Relaxed structures: P63/mmc Ti2AlC(0001) on I222 Ag2BaSnSe4(010)

14 cells of Ti2AlC(0001) on 2 of Ag2BaSnSe4(010), with [5-4-10] along [001]; the film is strained by +3.4% and +2.1% in the plane and −1.3% along its normal. The learned potential PET-MAD placed the film on the substrate, for up to three pairs of terminations. DFT then relaxed up to 6 Å on each side of the interface, with the rest of the substrate held and the rest of the film rigid, and the same atoms of each slab alone.

The interface (24 Ag, 28 Al, 12 Ba, 28 C, 48 Se, 12 Sn and 56 Ti atoms), relaxed in r2SCAN+rVV10:
208
Lattice="0 8.3494 0 -14.2779 0 0 0 0 48" pbc="T T F"
Se -8.528 1.61 6.729
Se -1.389 1.61 6.729
Se -12.883 6.733 6.735
Se -5.744 6.733 6.735
Sn -14.273 0.002 8.095
Sn -7.134 0.002 8.095
Ag -10.54 1.453 8.27
Ag -3.401 1.453 8.27
Ag -10.865 6.893 8.268
Ag -3.726 6.893 8.268
Ba -7.138 4.172 8.38
Ba 0.001 4.172 8.38
Se -12.731 1.433 9.591
Se -5.592 1.433 9.591
Se -8.678 6.924 9.597
Se -1.539 6.924 9.597
Se -9.234 2.707 10.551
Se -2.095 2.707 10.551
Se -12.181 5.639 10.551
Se -5.042 5.639 10.551
Ba -10.708 0 12.007
Ba -3.57 0 12.007
Ag -7.139 2.683 12.007
Ag 0 2.683 12.007
Sn -10.708 4.175 12.007
Sn -3.57 4.175 12.007
Ag -7.139 5.667 12.007
Ag 0 5.667 12.007
Se -12.173 2.722 13.485
Se -5.034 2.722 13.485
Se -9.244 5.627 13.485
Se -2.105 5.627 13.485
Se -8.604 1.453 14.267
Se -1.465 1.453 14.267
Se -12.813 6.897 14.267
Se -5.674 6.897 14.267
Sn -7.139 0 15.746
Sn 0 0 15.746
Ag -10.708 1.492 15.746
Ag -3.57 1.492 15.746
Ba -7.139 4.175 15.746
Ba 0 4.175 15.746
Ag -10.708 6.858 15.746
Ag -3.57 6.858 15.746
Se -12.813 1.453 17.224
Se -5.674 1.453 17.224
Se -8.604 6.897 17.224
Se -1.465 6.897 17.224
Se -9.244 2.722 18.007
Se -2.105 2.722 18.007
Se -12.173 5.627 18.007
Se -5.034 5.627 18.007
Ba -10.708 0 19.485
Ba -3.57 0 19.485
Ag -7.139 2.683 19.485
Ag 0 2.683 19.485
Sn -10.708 4.175 19.485
Sn -3.57 4.175 19.485
Ag -7.139 5.667 19.485
Ag 0 5.667 19.485
Se -12.173 2.722 20.964
Se -5.034 2.722 20.964
Se -9.244 5.627 20.964
Se -2.105 5.627 20.964
Se -8.604 1.453 21.746
Se -1.465 1.453 21.746
Se -12.813 6.897 21.746
Se -5.674 6.897 21.746
Ag -3.503 6.82 23.096
Sn -7.129 0.015 23.219
Ag -3.578 1.538 23.174
Ag -10.738 1.622 23.221
Ba -7.118 4.179 23.23
Ag -10.699 6.809 23.193
Sn 0 8.341 23.217
Ba -14.266 4.167 23.306
Se -5.688 1.549 24.606
Se -8.562 6.822 24.609
Se -1.434 6.794 24.616
Se -12.899 1.524 24.679
Se -9.236 2.966 25.524
Se -12.041 5.618 25.589
Se -5.231 5.323 25.811
Se -2.215 2.81 25.972
Ba -3.703 8.148 26.417
Ba -10.656 0.071 26.475
Sn -10.369 4.493 27.343
Sn -3.778 4.148 27.571
Ag -8.401 2.268 27.909
Ag -6.882 4.747 27.853
Ag -13.106 5.854 27.948
Ag -0.99 1.715 27.98
Se -12.172 2.478 28.209
Se -1.662 6.384 28.23
Se -8.009 7.456 28.234
Se -5.563 1.603 28.253
Ti -7.531 0.956 30.112
Ti -10.603 1.584 30.122
Ti -5.544 3.384 30.112
Ti -8.532 3.939 30.13
Ti -11.686 4.538 30.091
Ti -3.429 5.747 30.138
Ti -6.566 6.344 30.118
Ti -9.597 6.99 30.139
Ti -1.458 8.16 30.148
Ti -4.487 0.405 30.195
Ti -13.681 2.153 30.202
Ti -2.428 2.698 30.177
Ti -0.394 5.21 30.152
Ti -12.626 7.51 30.16
C -9.242 0.374 31.243
C -7.209 2.774 31.238
C -10.276 3.358 31.19
C -13.332 3.945 31.241
C -2.112 4.54 31.21
C -5.161 5.157 31.218
C -8.241 5.764 31.221
C -11.308 6.34 31.225
C -0.074 6.953 31.248
C -6.182 8.135 31.238
C -12.305 0.978 31.253
C -1.104 1.578 31.335
C -4.152 2.171 31.255
C -3.121 7.523 31.259
Ti -9.945 5.147 32.347
Ti -14.014 0.371 32.4
Ti -2.793 0.96 32.416
Ti -5.864 1.59 32.392
Ti -8.906 2.162 32.369
Ti -11.955 2.772 32.385
Ti -0.748 3.377 32.399
Ti -3.821 3.959 32.371
Ti -6.863 4.569 32.375
Ti -12.984 5.733 32.385
Ti -1.77 6.335 32.393
Ti -4.831 6.92 32.374
Ti -7.885 7.541 32.388
Ti -10.944 8.132 32.384
Al -4.5 0.378 34.63
Al -7.559 0.975 34.63
Al -10.619 1.571 34.63
Al -13.678 2.168 34.63
Al -2.46 2.764 34.63
Al -5.519 3.36 34.63
Al -8.579 3.957 34.63
Al -11.638 4.553 34.63
Al -0.42 5.149 34.63
Al -3.48 5.746 34.63
Al -6.539 6.342 34.63
Al -9.599 6.939 34.63
Al -12.658 7.535 34.63
Al -1.44 8.131 34.63
Ti -14.015 0.38 36.848
Ti -2.797 0.976 36.848
Ti -5.856 1.573 36.848
Ti -8.916 2.169 36.848
Ti -11.976 2.765 36.848
Ti -0.757 3.362 36.848
Ti -3.817 3.958 36.848
Ti -6.876 4.555 36.848
Ti -9.936 5.151 36.848
Ti -12.995 5.747 36.848
Ti -1.777 6.344 36.848
Ti -4.837 6.94 36.848
Ti -7.896 7.537 36.848
Ti -10.956 8.133 36.848
C -9.256 0.381 37.977
C -12.316 0.977 37.977
C -1.097 1.573 37.977
C -4.157 2.17 37.977
C -7.216 2.766 37.977
C -10.276 3.363 37.977
C -13.335 3.959 37.977
C -2.117 4.555 37.977
C -5.177 5.152 37.977
C -8.236 5.748 37.977
C -11.296 6.345 37.977
C -0.077 6.941 37.977
C -3.137 7.537 37.977
C -6.196 8.134 37.977
Ti -4.496 0.381 39.117
Ti -7.555 0.977 39.117
Ti -10.615 1.573 39.117
Ti -13.675 2.17 39.117
Ti -2.456 2.766 39.117
Ti -5.516 3.363 39.117
Ti -8.575 3.959 39.117
Ti -11.635 4.555 39.117
Ti -0.416 5.152 39.117
Ti -3.476 5.748 39.117
Ti -6.536 6.345 39.117
Ti -9.595 6.941 39.117
Ti -12.655 7.537 39.117
Ti -1.436 8.134 39.117
Al -14.018 0.386 41.317
Al -2.8 0.983 41.317
Al -5.859 1.579 41.317
Al -8.919 2.175 41.317
Al -11.978 2.772 41.317
Al -0.76 3.368 41.317
Al -3.819 3.965 41.317
Al -6.879 4.561 41.317
Al -9.938 5.157 41.317
Al -12.998 5.754 41.317
Al -1.78 6.35 41.317
Al -4.839 6.947 41.317
Al -7.899 7.543 41.317
Al -10.958 8.139 41.317

The strained slab of P63/mmc Ti2AlC(0001) alone (28 Al, 28 C and 56 Ti atoms), relaxed in r2SCAN+rVV10:
112
Lattice="0 8.3494 0 -14.2779 0 0 0 0 25.6" pbc="T T F"
Ti -4.493 0.377 7.207
Ti -7.552 0.973 7.207
Ti -10.612 1.57 7.207
Ti -13.672 2.166 7.207
Ti -2.453 2.763 7.207
Ti -5.513 3.359 7.207
Ti -8.572 3.955 7.207
Ti -11.632 4.552 7.207
Ti -0.413 5.148 7.207
Ti -3.473 5.745 7.207
Ti -6.533 6.341 7.207
Ti -9.592 6.937 7.207
Ti -12.652 7.534 7.207
Ti -1.433 8.13 7.207
C -9.254 0.376 8.277
C -12.313 0.973 8.277
C -1.095 1.569 8.277
C -4.154 2.166 8.277
C -7.214 2.762 8.277
C -10.274 3.358 8.277
C -13.333 3.955 8.277
C -2.115 4.551 8.277
C -5.174 5.147 8.277
C -8.234 5.744 8.277
C -11.293 6.34 8.277
C -0.075 6.937 8.277
C -3.135 7.533 8.277
C -6.194 8.129 8.277
Ti -14.014 0.377 9.44
Ti -2.795 0.973 9.44
Ti -5.855 1.569 9.44
Ti -8.914 2.166 9.44
Ti -11.974 2.762 9.44
Ti -0.755 3.359 9.44
Ti -3.815 3.955 9.44
Ti -6.875 4.551 9.44
Ti -9.934 5.148 9.44
Ti -12.994 5.744 9.44
Ti -1.775 6.341 9.44
Ti -4.835 6.937 9.44
Ti -7.894 7.533 9.44
Ti -10.954 8.13 9.44
Al -4.5 0.374 11.679
Al -7.56 0.971 11.679
Al -10.619 1.567 11.679
Al -13.679 2.163 11.679
Al -2.46 2.76 11.679
Al -5.52 3.356 11.679
Al -8.579 3.952 11.679
Al -11.639 4.549 11.679
Al -0.421 5.145 11.679
Al -3.48 5.742 11.679
Al -6.54 6.338 11.679
Al -9.599 6.934 11.679
Al -12.659 7.531 11.679
Al -1.44 8.127 11.679
Ti -14.016 0.376 13.897
Ti -2.797 0.972 13.897
Ti -5.857 1.568 13.897
Ti -8.917 2.165 13.897
Ti -11.976 2.761 13.897
Ti -0.758 3.358 13.897
Ti -3.817 3.954 13.897
Ti -6.877 4.55 13.897
Ti -9.937 5.147 13.897
Ti -12.996 5.743 13.897
Ti -1.778 6.34 13.897
Ti -4.837 6.936 13.897
Ti -7.897 7.532 13.897
Ti -10.956 8.129 13.897
C -9.257 0.376 15.026
C -12.316 0.973 15.026
C -1.098 1.569 15.026
C -4.157 2.166 15.026
C -7.217 2.762 15.026
C -10.277 3.358 15.026
C -13.336 3.955 15.026
C -2.118 4.551 15.026
C -5.177 5.147 15.026
C -8.237 5.744 15.026
C -11.296 6.34 15.026
C -0.078 6.937 15.026
C -3.138 7.533 15.026
C -6.197 8.129 15.026
Ti -4.497 0.376 16.167
Ti -7.556 0.973 16.167
Ti -10.616 1.569 16.167
Ti -13.675 2.166 16.167
Ti -2.457 2.762 16.167
Ti -5.516 3.358 16.167
Ti -8.576 3.955 16.167
Ti -11.636 4.551 16.167
Ti -0.417 5.147 16.167
Ti -3.477 5.744 16.167
Ti -6.536 6.34 16.167
Ti -9.596 6.937 16.167
Ti -12.655 7.533 16.167
Ti -1.437 8.129 16.167
Al -14.018 0.382 18.367
Al -2.8 0.978 18.367
Al -5.86 1.575 18.367
Al -8.919 2.171 18.367
Al -11.979 2.768 18.367
Al -0.76 3.364 18.367
Al -3.82 3.96 18.367
Al -6.879 4.557 18.367
Al -9.939 5.153 18.367
Al -12.999 5.75 18.367
Al -1.78 6.346 18.367
Al -4.84 6.942 18.367
Al -7.899 7.539 18.367
Al -10.959 8.135 18.367
